Relaxed structures: Fm-3m NaCl(100) on P-4m2 CdZnTe2(001) [zincblende (100)]

5 cells of NaCl(100) on 4 of CdZnTe2(001), with [031] along [010]; the film is strained by +0.9% and +0.9% in the plane and −0.1% along its normal. The learned potential PET-MAD placed the film on the substrate, for up to three pairs of terminations. DFT then relaxed up to 6 Å on each side of the interface, with the rest of the substrate held and the rest of the film rigid, and the same atoms of each slab alone.

The interface (16 Cd, 35 Cl, 35 Na, 32 Te and 16 Zn atoms), relaxed in r2SCAN+rVV10:
134
Lattice="0 8.861 0 -8.861 0 0 0 0 56" pbc="T T F"
Te -2.208 0.237 6.735
Zn -6.643 2.222 6.73
Te -2.206 4.206 6.732
Te -6.639 4.668 6.735
Zn -2.213 6.652 6.73
Te -6.636 8.637 6.732
Cd -8.853 4.429 8.516
Cd -4.42 4.427 8.513
Cd -8.851 8.857 8.513
Cd -4.422 8.859 8.516
Te -8.853 2.212 10.257
Te -4.438 2.214 10.259
Te -4.422 6.643 10.257
Te -0.008 6.645 10.259
Zn -6.646 2.215 11.708
Zn -2.215 2.215 11.708
Zn -6.646 6.646 11.708
Zn -2.215 6.646 11.708
Te -6.646 0 13.171
Te -2.215 0 13.171
Te -6.646 4.431 13.171
Te -2.215 4.431 13.171
Cd -4.431 0 14.898
Cd 0 0 14.898
Cd -4.431 4.431 14.898
Cd 0 4.431 14.898
Te -4.431 2.215 16.625
Te 0 2.215 16.625
Te -4.431 6.646 16.625
Te 0 6.646 16.625
Zn -6.646 2.215 18.088
Zn -2.215 2.215 18.088
Zn -6.646 6.646 18.088
Zn -2.215 6.646 18.088
Te -6.646 0 19.551
Te -2.215 0 19.551
Te -6.646 4.431 19.551
Te -2.215 4.431 19.551
Cd -4.431 0 21.279
Cd 0 0 21.279
Cd -4.431 4.431 21.279
Cd 0 4.431 21.279
Te -4.431 2.215 23.006
Te 0 2.215 23.006
Te -4.431 6.646 23.006
Te 0 6.646 23.006
Zn -6.646 2.215 24.469
Zn -2.215 2.215 24.469
Zn -6.646 6.646 24.469
Zn -2.215 6.646 24.469
Te -2.27 0.008 25.93
Te -6.594 4.439 25.927
Te -2.272 4.42 25.927
Te -6.596 8.852 25.931
Cd -0.002 0.005 27.567
Cd -0.004 4.431 27.555
Cd -4.433 4.42 27.759
Cd -4.434 8.848 27.757
Te -8.209 2.226 29.242
Te -0.67 6.644 29.232
Te -4.199 2.204 29.524
Te -4.68 6.631 29.527
Zn -1.724 2.088 29.979
Zn -7.157 6.74 29.98
Na -7.04 0.971 32.489
Cl -1.136 1.657 32.459
Cl -7.766 7.103 32.466
Na -1.883 7.797 32.466
Na -0.02 4.384 32.569
Na -3.757 2.621 32.71
Cl -6.303 3.607 32.677
Cl -2.602 5.156 32.665
Na -5.149 6.143 32.71
Cl -4.46 8.818 32.727
Cl -7.162 0.851 35.33
Cl -1.759 7.91 35.324
Na -0.949 1.714 35.367
Cl -3.586 2.611 35.432
Na -6.25 3.501 35.41
Cl -0.029 4.38 35.363
Na -2.667 5.262 35.406
Cl -5.331 6.152 35.432
Na -7.972 7.046 35.367
Na -4.459 8.812 35.412
Na -7.119 0.836 38.165
Cl -0.916 1.722 38.165
Na -3.575 2.608 38.165
Cl -6.233 3.494 38.165
Na -0.03 4.38 38.165
Cl -2.689 5.266 38.165
Na -5.347 6.153 38.165
Cl -8.005 7.039 38.165
Na -1.803 7.925 38.165
Cl -4.461 8.811 38.165
Cl -7.119 0.836 40.937
Na -0.916 1.722 40.937
Cl -3.575 2.608 40.937
Na -6.233 3.494 40.937
Cl -0.03 4.38 40.937
Na -2.689 5.266 40.937
Cl -5.347 6.153 40.937
Na -8.005 7.039 40.937
Cl -1.803 7.925 40.937
Na -4.461 8.811 40.937
Na -7.119 0.836 43.709
Cl -0.916 1.722 43.709
Na -3.575 2.608 43.709
Cl -6.233 3.494 43.709
Na -0.03 4.38 43.709
Cl -2.689 5.266 43.709
Na -5.347 6.153 43.709
Cl -8.005 7.039 43.709
Na -1.803 7.925 43.709
Cl -4.461 8.811 43.709
Cl -7.117 0.835 46.469
Na -0.904 1.728 46.499
Cl -3.573 2.607 46.469
Na -6.22 3.5 46.499
Cl -0.029 4.38 46.469
Na -2.676 5.272 46.499
Cl -5.345 6.152 46.469
Na -7.992 7.044 46.499
Cl -1.801 7.924 46.469
Na -4.448 8.816 46.499
Na -7.114 0.836 49.199
Na -3.569 2.608 49.199
Na -0.025 4.38 49.199
Na -5.341 6.152 49.199
Na -1.797 7.925 49.199
Cl -0.913 1.72 49.304
Cl -6.229 3.492 49.304
Cl -2.685 5.264 49.304
Cl -8.001 7.037 49.304
Cl -4.457 8.809 49.304

The strained slab of Fm-3m NaCl(100) alone (35 Cl and 35 Na atoms), relaxed in r2SCAN+rVV10:
70
Lattice="0 8.861 0 -8.861 0 0 0 0 30.24" pbc="T T F"
Cl -0.923 1.711 6.757
Cl -6.242 3.485 6.757
Cl -2.695 5.256 6.759
Cl -8.012 7.028 6.757
Cl -4.471 8.802 6.756
Na -7.126 0.829 6.862
Na -3.58 2.598 6.864
Na -0.037 4.369 6.86
Na -5.35 6.145 6.865
Na -1.808 7.907 6.859
Na -0.927 1.711 9.55
Na -8.011 7.032 9.549
Cl -7.132 0.827 9.586
Cl -3.587 2.598 9.584
Na -6.24 3.487 9.55
Cl -0.041 4.373 9.588
Na -2.695 5.256 9.555
Cl -5.356 6.144 9.586
Cl -1.816 7.917 9.585
Na -4.472 8.803 9.551
Na -7.134 0.833 12.345
Cl -0.931 1.719 12.345
Na -3.589 2.605 12.345
Cl -6.247 3.491 12.345
Na -0.045 4.378 12.345
Cl -2.703 5.264 12.345
Na -5.361 6.15 12.345
Cl -8.02 7.036 12.345
Na -1.817 7.922 12.345
Cl -4.475 8.808 12.345
Cl -7.134 0.833 15.117
Na -0.931 1.719 15.117
Cl -3.589 2.605 15.117
Na -6.247 3.491 15.117
Cl -0.045 4.378 15.117
Na -2.703 5.264 15.117
Cl -5.361 6.15 15.117
Na -8.02 7.036 15.117
Cl -1.817 7.922 15.117
Na -4.475 8.808 15.117
Na -7.134 0.833 17.889
Cl -0.931 1.719 17.889
Na -3.589 2.605 17.889
Cl -6.247 3.491 17.889
Na -0.045 4.378 17.889
Cl -2.703 5.264 17.889
Na -5.361 6.15 17.889
Cl -8.02 7.036 17.889
Na -1.817 7.922 17.889
Cl -4.475 8.808 17.889
Cl -7.132 0.832 20.649
Cl -3.587 2.604 20.649
Cl -0.043 4.377 20.649
Cl -5.36 6.149 20.649
Cl -1.815 7.921 20.649
Na -0.918 1.725 20.679
Na -6.234 3.497 20.679
Na -2.69 5.269 20.679
Na -8.007 7.041 20.679
Na -4.462 8.813 20.679
Na -7.128 0.833 23.38
Na -3.584 2.605 23.38
Na -0.039 4.377 23.38
Na -5.356 6.149 23.38
Na -1.811 7.922 23.38
Cl -0.927 1.717 23.484
Cl -6.244 3.489 23.484
Cl -2.699 5.261 23.484
Cl -8.016 7.034 23.484
Cl -4.471 8.806 23.484
